Relaxed structures from a DFT study of the aqueous equilibrium [Ga(H2O)6]³⁺ + C4H5NO4²⁻ ⇌ [Ga(C4H5NO4)(H2O)3]⁺ + 3 H2O; ligand, in any protonation state: iminodiacetate

They can include metastable forms and fragments. Learned potentials proposed many of the starting structures.

A dissolved species (4 C, 1 Ga, 11 H, 1 N and 7 O atoms, charge +1, singlet), relaxed in B3LYP-D4 in a continuum of water:
24
pbc="F F F"
Ga -0.704 0.355 0.155
N 0.936 -0.856 -0.244
C 1.757 -0.877 0.989
C 1.428 0.276 1.938
O 0.313 0.902 1.725
O 2.19 0.534 2.87
C 1.592 -0.287 -1.445
C 1.176 1.159 -1.722
O 0.115 1.585 -1.111
O 1.818 1.834 -2.526
H 0.627 -1.806 -0.454
H 2.829 -0.864 0.755
H 1.541 -1.806 1.538
H 1.287 -0.875 -2.323
H 2.686 -0.342 -1.365
O -1.654 -1.034 1.311
O -2.127 1.721 0.552
O -1.781 -0.482 -1.381
H -1.774 0.049 -2.197
H -2.411 2.27 -0.2
H -1.621 -0.852 2.267
H -2.574 -1.276 1.106
H -2.712 -0.713 -1.215
H -2.939 1.388 0.976

A dissolved species (4 C, 1 Ga, 13 H, 1 N and 8 O atoms, charge +1, singlet), relaxed in B3LYP-D4 in a continuum of water:
27
pbc="F F F"
Ga 0.245 0.816 0.501
N 0.526 -0.879 -0.707
C -0.179 -1.093 -1.996
C -1.707 -1.044 -1.938
O -2.275 0.115 -1.691
O -2.38 -2.037 -2.178
C 0.498 -2.036 0.212
C 1.037 -1.631 1.584
O 1.055 -0.357 1.837
O 1.402 -2.49 2.385
H 1.506 -0.736 -0.971
H 0.157 -0.306 -2.685
H 0.107 -2.069 -2.41
H 1.083 -2.878 -0.184
H -0.541 -2.372 0.35
O 0.148 2.297 1.918
O -1.58 0.105 1.234
O -0.585 1.808 -0.862
O 2.136 1.471 -0.035
H 0.382 3.187 1.601
H -2.371 0.532 0.864
H 2.791 1.496 0.684
H -1.606 0.864 -1.43
H 2.157 2.348 -0.457
H -1.02 2.612 -0.54
H -1.677 0.133 2.201
H 0.689 2.143 2.713

A dissolved species (4 C, 1 Ga, 11 H, 1 N and 7 O atoms, charge +1, singlet), relaxed in B3LYP-D4 in a continuum of water:
24
pbc="F F F"
Ga -0.686 -0.1 0.405
N 0.91 0.13 -0.898
C 1.559 1.412 -0.534
C 1.176 1.899 0.865
O 0.143 1.341 1.414
O 1.821 2.807 1.389
C 1.751 -1.081 -0.755
C 1.478 -1.839 0.545
O 0.378 -1.547 1.165
O 2.267 -2.705 0.923
H 0.577 0.19 -1.862
H 2.652 1.339 -0.608
H 1.222 2.188 -1.237
H 1.513 -1.772 -1.578
H 2.82 -0.835 -0.818
O -2.087 -0.277 1.837
O -1.655 -1.489 -0.735
O -1.791 1.295 -0.627
H -2.982 -0.527 1.545
H -2.19 0.498 2.418
H -1.582 -2.403 -0.408
H -2.593 -1.342 -0.947
H -2.411 1.816 -0.087
H -2.288 1.003 -1.41

A dissolved species (4 C, 1 Ga, 13 H, 1 N and 8 O atoms, charge +1, singlet), relaxed in B3LYP-D4 in a continuum of water:
27
pbc="F F F"
Ga -0.374 -0.451 0.827
N -0.113 0.377 -1.08
C 1.132 0.061 -1.833
C 2.384 0.826 -1.395
O 3.008 1.494 -2.212
O 2.787 0.723 -0.154
C -0.419 1.826 -0.959
C -0.335 2.318 0.487
O -0.357 1.41 1.409
O -0.294 3.527 0.716
H -0.868 -0.059 -1.616
H 1.33 -1.016 -1.728
H 0.976 0.286 -2.896
H 0.242 2.432 -1.593
H -1.451 2.005 -1.295
O -0.701 -2.307 -0.025
O -2.422 -0.236 0.461
O 1.435 -0.8 1.255
O -0.974 -1.118 2.661
H 2.234 0.044 0.444
H -2.893 0.34 1.088
H -1.841 -1.553 2.731
H 0.056 -2.659 -0.527
H 1.687 -1.727 1.126
H -2.951 -1.048 0.381
H -0.332 -1.693 3.113
H -0.946 -3.003 0.611

A dissolved species with 12 outer waters (4 C, 1 Ga, 35 H, 1 N and 19 O atoms, charge +1, singlet), relaxed in B3LYP-D4 in a continuum of water:
60
pbc="F F F"
Ga 0.702 -0.164 0.236
N 2.605 -0.07 -0.617
C 3.326 1.024 0.063
C 2.712 1.376 1.417
O 1.555 0.886 1.675
O 3.316 2.135 2.192
C 3.206 -1.412 -0.503
C 2.484 -2.309 0.5
O 1.38 -1.879 0.989
O 2.967 -3.424 0.762
H 2.496 0.16 -1.62
H 4.39 0.786 0.199
H 3.264 1.931 -0.557
H 3.14 -1.916 -1.479
H 4.27 -1.358 -0.231
O -0.943 -0.222 1.38
O -0.117 -1.237 -1.219
O 0.174 1.548 -0.671
H -1.783 -0.016 0.873
H -0.913 0.466 2.108
H -0.394 -2.161 -0.928
H -0.918 -0.854 -1.674
H -0.522 2.09 -0.194
H -0.088 1.503 -1.631
O -0.501 1.323 -3.254
H -0.832 2.105 -3.722
H -1.264 0.706 -3.159
O -1.692 -2.857 2.083
H -2.637 -2.829 2.296
H -1.429 -1.918 1.972
O 1.037 -5.333 0.087
H 1.755 -4.727 0.381
H 1.416 -5.824 -0.659
O -2.391 -0.428 -2.384
H -2.703 -1.365 -2.452
H -2.795 -0.054 -1.568
O -1.989 5.568 0.418
H -1.365 5.962 -0.212
H -2.864 5.832 0.09
O -0.974 1.808 3.123
H -0.125 2.175 3.488
H -1.604 1.797 3.859
O -3.091 0.628 0.051
H -3.959 0.545 0.474
H -2.794 1.56 0.202
O 2.117 0.364 -3.431
H 1.203 0.723 -3.46
H 2.662 1.025 -3.883
O -1.011 -3.594 -0.466
H -1.33 -3.401 0.45
H -0.291 -4.263 -0.35
O -2.901 -3.118 -2.431
H -3.77 -3.429 -2.136
H -2.271 -3.4 -1.725
O -1.697 2.855 0.667
H -1.478 2.659 1.607
H -1.804 3.833 0.581
O 1.353 2.92 4.031
H 2.094 2.633 3.442
H 1.614 2.637 4.92
